Relaxed surfaces of ZrLu2O5 (P-1)

Miller indices refer to the conventional cell with roughly a = 6.3 Å, b = 8.2 Å, c = 9.0 Å, alpha = 111.4°, beta = 90.0°, gamma = 105.0°. A slab's termination, or an adsorbate's site, needn't be the most stable one. Unless it was free, the lattice is the bulk crystal's, which may come from another functional.

A (2-11) slab (32 Lu, 80 O and 16 Zr atoms), relaxed in r2SCAN:
128
Lattice="9.5461 0 0 2.5894 14.4663 0 0 0 28.1848" pbc="T T F"
O 4.573 9.434 8.727
O 8.346 14.202 8.724
O 9.34 0.803 8.776
O 7.3 6.975 8.812
O 3.236 2.107 8.872
O 6.5 3.496 8.891
O 10.595 8.509 9.009
O 7.894 10.625 9.058
O 10.923 11.778 9.065
O 4.067 11.865 9.408
Lu 5.319 7.571 9.454
Lu 2.593 9.992 9.524
Zr 9.007 12.425 9.545
Lu 7.352 1.54 9.576
Lu 1.24 2.158 9.648
Lu 8.49 8.563 9.64
Lu 1.708 6.606 9.716
Zr 5.849 10.844 9.733
Zr 2.762 13.424 9.709
Zr 3.994 0.327 9.763
Lu 4.565 3.576 9.793
Lu 7.617 5.024 9.832
O 1.878 0.194 10.205
O 8.947 3.201 10.244
O 6.84 12.738 10.177
O 2.498 4.619 10.292
O 5.283 1.685 10.424
O 10.371 13.952 10.391
O 5.526 5.601 10.475
O 3.3 7.633 10.528
O 9.374 6.442 10.595
O 6.365 8.911 10.57
O 9.123 11.95 11.537
O 2.366 10.067 11.74
O 5.629 11.062 11.741
O 8.66 8.788 11.837
O 3.015 13.139 11.759
O 7.348 1.726 11.874
O 3.807 0.264 11.952
O 1.451 2.452 11.96
O 4.511 3.605 12.114
O 7.583 4.665 12.077
Zr 8.877 2.894 12.413
Zr 2.487 4.255 12.408
Lu 7.084 12.65 12.405
Zr 5.713 5.364 12.542
Lu 10.513 13.784 12.499
Lu 1.708 0.248 12.647
Lu 5.348 1.579 12.62
Zr 8.983 6.777 12.616
Lu 3.086 8.093 12.663
Lu 6.661 9.289 12.698
Lu 9.933 10.313 12.799
O 10.146 4.929 12.917
Lu 3.714 11.385 12.933
O 3.693 6.014 13.035
O 6.866 7.079 13.005
O 10.614 7.922 13.168
O 9.232 0.856 13.336
O 8.564 14.035 13.444
O 4.64 9.355 13.463
O 7.831 10.919 13.621
O 11.084 12.042 13.746
O 5.162 12.85 13.724
O 2.588 3.938 14.439
O 8.511 3.131 14.461
O 5.841 5.061 14.564
O 5.108 1.945 14.74
O 9.032 6.625 14.722
O 1.851 0.657 14.849
O 3.059 8.058 15.017
O 9.98 9.966 15.15
O 6.807 8.901 15.18
Lu 9.959 4.595 15.252
O 3.527 11.051 15.268
Lu 3.74 5.667 15.386
Lu 9.376 1.266 15.538
Lu 7.012 6.691 15.487
Lu 10.587 7.887 15.522
Zr 4.69 9.204 15.568
Zr 7.96 10.616 15.643
Lu 8.325 14.401 15.564
Lu 3.16 2.196 15.686
Lu 6.589 3.33 15.78
Zr 11.186 11.726 15.777
Zr 4.796 13.087 15.772
O 6.09 11.315 16.108
O 9.162 12.375 16.07
O 7.276 1.25 16.232
O 2.675 13.528 16.225
O 5.013 7.192 16.347
O 6.324 14.255 16.311
O 1.112 2.841 16.425
O 8.044 4.918 16.443
O 1.76 5.914 16.445
O 4.55 4.03 16.648
O 7.308 7.07 17.615
O 4.298 9.538 17.59
O 10.372 8.347 17.656
O 8.146 10.379 17.71
O 3.301 2.029 17.794
O 8.39 14.295 17.761
O 11.174 11.361 17.893
O 4.726 12.779 17.941
O 9.205 1.32 17.98
O 6.833 3.242 18.008
Zr 7.089 1.187 18.422
Lu 6.055 10.956 18.352
Lu 9.108 12.404 18.392
Zr 1.365 2.557 18.476
Zr 7.824 5.136 18.452
Lu 5.182 7.417 18.545
Lu 2.418 9.374 18.469
Lu 2.886 13.822 18.537
Zr 4.666 3.555 18.64
Lu 6.321 14.441 18.609
Lu 1.534 5.988 18.661
Lu 8.354 8.409 18.731
O 9.606 4.116 18.777
O 2.75 4.202 19.12
O 5.779 5.355 19.126
O 3.077 7.471 19.176
O 7.173 12.484 19.294
O 10.436 13.874 19.313
O 1.744 0.711 19.409
O 6.373 9.005 19.373
O 5.327 1.778 19.461
O 9.099 6.547 19.458

A (010) slab (16 Lu, 40 O and 8 Zr atoms), relaxed in r2SCAN:
64
Lattice="6.358 0 0 -0.0847 8.9197 0 0 0 28.5703" pbc="T T F"
O 5.715 5.373 7.713
O 3.902 8.092 7.718
O 3.408 3.479 7.764
O 6.145 0.644 8.13
Lu 4.028 1.355 8.057
Lu 1.693 4.843 8.067
Zr 5.789 7.475 8.085
O 1.418 6.957 8.242
Zr 4.795 4.414 9.263
O 0.618 3.795 9.48
O 2.616 0.751 9.564
Lu 2.895 7.48 9.708
Lu 0.644 1.67 9.834
O 4.783 2.414 9.767
O 2.964 5.23 9.795
O 5.163 7.052 9.901
O 5.968 0.686 11.412
Lu 3.759 1.452 11.398
O 5.354 4.704 11.381
O 1.247 6.798 11.423
Lu 1.3 4.573 11.517
O 1.798 2.415 11.716
O 3.658 8.255 11.765
Zr 5.783 7.631 11.878
O 2.789 5.087 13.111
O 4.567 2.313 13.239
Zr 4.764 4.507 13.301
Lu 2.529 7.282 13.303
Lu 0.439 1.761 13.372
O 0.689 8.514 13.414
O 0.369 4.05 13.627
O 5.078 6.597 13.574
O 1.932 2.15 14.943
O 3.497 8.523 14.996
Lu 1.863 4.439 15.198
O 1.528 6.606 15.157
Zr 3.896 1.694 15.269
O 4.093 3.888 15.331
Lu 6.046 7.838 15.267
O 5.871 1.113 15.459
Zr 2.792 7.489 16.693
O 4.917 6.865 16.806
O 0.503 3.785 16.854
Lu 1.001 1.627 17.054
O 0.97 8.322 17.148
O 3.306 1.496 17.189
Lu 4.9 4.749 17.172
O 2.691 5.514 17.158
Lu 1.657 4.53 18.736
O 3.412 8.067 18.669
O 5.696 0.97 18.775
O 3.877 3.786 18.803
Lu 5.68 7.64 18.862
O 6.043 5.45 19.006
O 1.683 2.405 19.09
Zr 3.864 1.786 19.307
O 0.799 8.162 20.328
O 2.515 5.556 20.44
Lu 0.609 1.357 20.503
Lu 4.632 4.845 20.513
Zr 2.786 7.645 20.485
O 5.251 2.721 20.806
O 2.945 0.827 20.857
O 4.673 7.028 20.852

A (1-12) slab (24 Lu, 60 O and 12 Zr atoms), relaxed in r2SCAN:
96
Lattice="9.0466 0 0 -0.0556 12.5005 0 0 0 25.0101" pbc="T T F"
O 4.683 11.094 7.366
O 3.765 5.745 7.584
O 1.91 8.366 7.706
O 8.113 5.638 7.774
O 8.224 11.767 7.764
Lu 0.317 1.285 7.947
O 0.789 3.329 7.889
Lu 2.973 3.745 7.928
Lu 8.733 7.599 8.001
Zr 3.179 9.862 8.03
O 2.611 1.406 8.137
O 6.578 7.788 8.057
Lu 5.935 5.669 8.188
Zr 6.254 12.124 8.164
O 5.049 3.489 8.284
O 7.208 1.588 8.368
O 2.078 11.004 9.203
Lu 2.948 6.782 9.271
Lu 0.114 4.599 9.411
O 4.012 8.951 9.527
O 5.015 0.659 9.643
Zr 6.068 2.611 9.719
O 0.687 6.666 9.702
O 8.456 8.933 9.749
O 6.578 10.92 9.677
Zr 2.879 0.4 9.814
O 2.482 4.614 9.775
O 0.637 0.596 9.878
Lu 8.865 11.018 9.853
O 7.035 4.465 9.999
O 5.034 6.492 10.046
Lu 6.234 8.596 9.973
O 6.923 1.607 11.345
O 2.487 1.555 11.385
O 7.308 7.186 11.416
O 2.44 7.534 11.406
Zr 0.304 7.847 11.362
O 0.513 3.597 11.518
O 4.986 3.652 11.472
O 3.636 11.701 11.543
Lu 5.902 12.001 11.516
Zr 6.052 5.579 11.581
Lu 3.254 9.59 11.562
Lu 2.787 3.612 11.677
Lu 0.045 1.431 11.833
O 1 9.832 11.846
O 8.093 11.762 11.806
O 5.506 9.647 11.884
O 0.496 6.811 13.127
Lu 6.013 2.526 13.177
O 6.955 4.696 13.204
O 5.002 6.626 13.164
Lu 3.271 0.346 13.333
Lu 2.748 6.867 13.448
Zr 8.997 10.878 13.429
O 1.071 0.305 13.538
O 5.545 0.36 13.492
Lu 0.1 4.457 13.494
O 2.365 4.757 13.467
O 3.571 2.402 13.625
Zr 5.698 8.611 13.648
O 3.562 8.923 13.605
O 7.741 9.271 13.594
O 8.181 2.35 13.665
Lu 8.815 7.862 15.038
O 0.968 9.966 14.964
O 8.014 11.992 15.011
O 5.42 3.361 15.132
Zr 3.178 3.557 15.196
Lu 6.183 5.44 15.157
O 3.52 11.844 15.235
Zr 9.036 1.346 15.291
O 8.47 5.537 15.333
O 6.593 7.525 15.262
O 5.315 9.791 15.308
O 1.042 3.299 15.367
O 1.99 7.507 15.483
Lu 5.888 11.859 15.599
Lu 3.054 9.676 15.74
O 3.924 5.453 15.808
O 7.897 2.369 16.642
O 1.008 0.468 16.726
Zr 8.795 4.333 16.847
Lu 0.067 10.789 16.822
O 3.447 2.551 16.873
Zr 2.823 6.596 16.98
O 8.471 8.67 16.953
Lu 6.316 8.858 17.009
Lu 3.085 0.212 17.082
O 5.268 0.628 17.121
Lu 5.741 2.672 17.063
O 6.824 4.69 17.246
O 6.936 10.819 17.236
O 4.092 8.092 17.304
O 2.237 10.713 17.426
O 1.319 5.364 17.644

A (11-1) slab (24 Lu, 60 O and 12 Zr atoms), relaxed in r2SCAN:
96
Lattice="9.5461 0 0 4.1261 10.2002 0 0 0 28.8626" pbc="T T F"
O 4.727 6.944 7.569
O 3.305 3.932 7.722
O 9.721 3.217 8.512
Zr 3.505 5.722 8.481
O 11.021 6.311 8.588
Lu 2.188 2.549 8.769
Lu 5.063 8.607 8.827
O 0.958 0.561 9.18
O 7.784 5.649 9.438
O 6.562 2.479 9.49
Zr 9.765 4.97 9.541
Lu 8.616 1.755 9.754
O 3.554 7.625 9.799
O 9.015 9.051 10.031
Lu 11.01 8.08 10.076
O 4.619 5.099 10.196
O 1.973 4.046 10.318
O 7.382 0.027 10.433
Lu 5.379 0.942 10.549
O 3.338 1.686 10.457
Zr 6.554 4.279 10.476
O 5.988 8.453 10.747
Lu 7.91 7.366 10.846
O 8.557 3.609 10.999
O 9.957 6.444 11.049
Lu 1.844 0.436 11.426
Lu 4.528 6.846 11.639
O 9.368 1.011 11.738
O 5.377 3.039 11.899
Zr 3.348 3.601 11.862
O 6.604 5.796 11.925
O 11.951 8.17 12.146
O 1.886 2.387 12.635
O 3.081 5.5 12.608
Zr 11.931 10.158 12.581
O 5.696 0.304 12.655
Lu 9.403 3.067 12.942
O 8.481 7.683 12.876
Lu 10.652 6.698 13.138
O 6.605 9.995 13.476
O 7.79 1.854 13.716
O 5.171 7.087 13.749
O 9.234 5.105 13.756
Lu 7.298 6.148 14.03
Zr 8.625 9.342 14.02
Lu 5.762 2.511 14.083
O 3.744 3.399 14.059
O 13.111 9.703 14.234
O 10.349 8.455 14.629
Lu 2.491 1.81 14.832
O 6.045 4.559 14.804
Lu 4.026 5.446 14.78
Zr 5.289 8.815 14.843
O 4.618 0.871 15.114
O 10.1 2.853 15.107
O 11.545 6.104 15.147
O 7.31 8.163 15.387
Lu 8.683 1.26 15.725
Lu 9.932 4.891 15.921
O 1.307 0.275 15.987
O 7.902 5.57 16.227
O 4.092 7.653 16.207
O 6.708 2.458 16.255
Zr 11.53 8 16.282
O 11.509 9.988 16.716
O 3.185 2.161 16.937
Zr 6.44 4.356 17.001
O 4.412 4.918 16.963
O 9.967 6.946 17.125
Lu 5.26 1.112 17.224
Lu 7.945 7.522 17.437
O 9.377 1.514 17.814
O 10.777 4.349 17.864
Lu 1.878 0.592 18.017
O 7.926 9.705 18.115
Lu 4.409 7.016 18.313
Zr 3.234 3.679 18.386
O 6.45 6.272 18.406
O 11.952 7.93 18.43
O 7.815 3.911 18.545
O 5.169 2.859 18.666
O 4.9 9.107 18.831
Lu 12.45 10.078 18.787
O 6.234 0.333 19.064
Lu 10.718 6.203 19.108
Zr 9.57 2.988 19.321
O 2.004 2.309 19.424
O 3.227 5.479 19.372
O 8.83 7.397 19.683
Lu 8.851 9.551 20.036
Lu 7.6 5.408 20.093
O 8.314 1.647 20.274
Zr 6.284 2.235 20.382
O 9.613 4.741 20.35
O 6.483 4.026 21.141
O 5.061 1.014 21.293
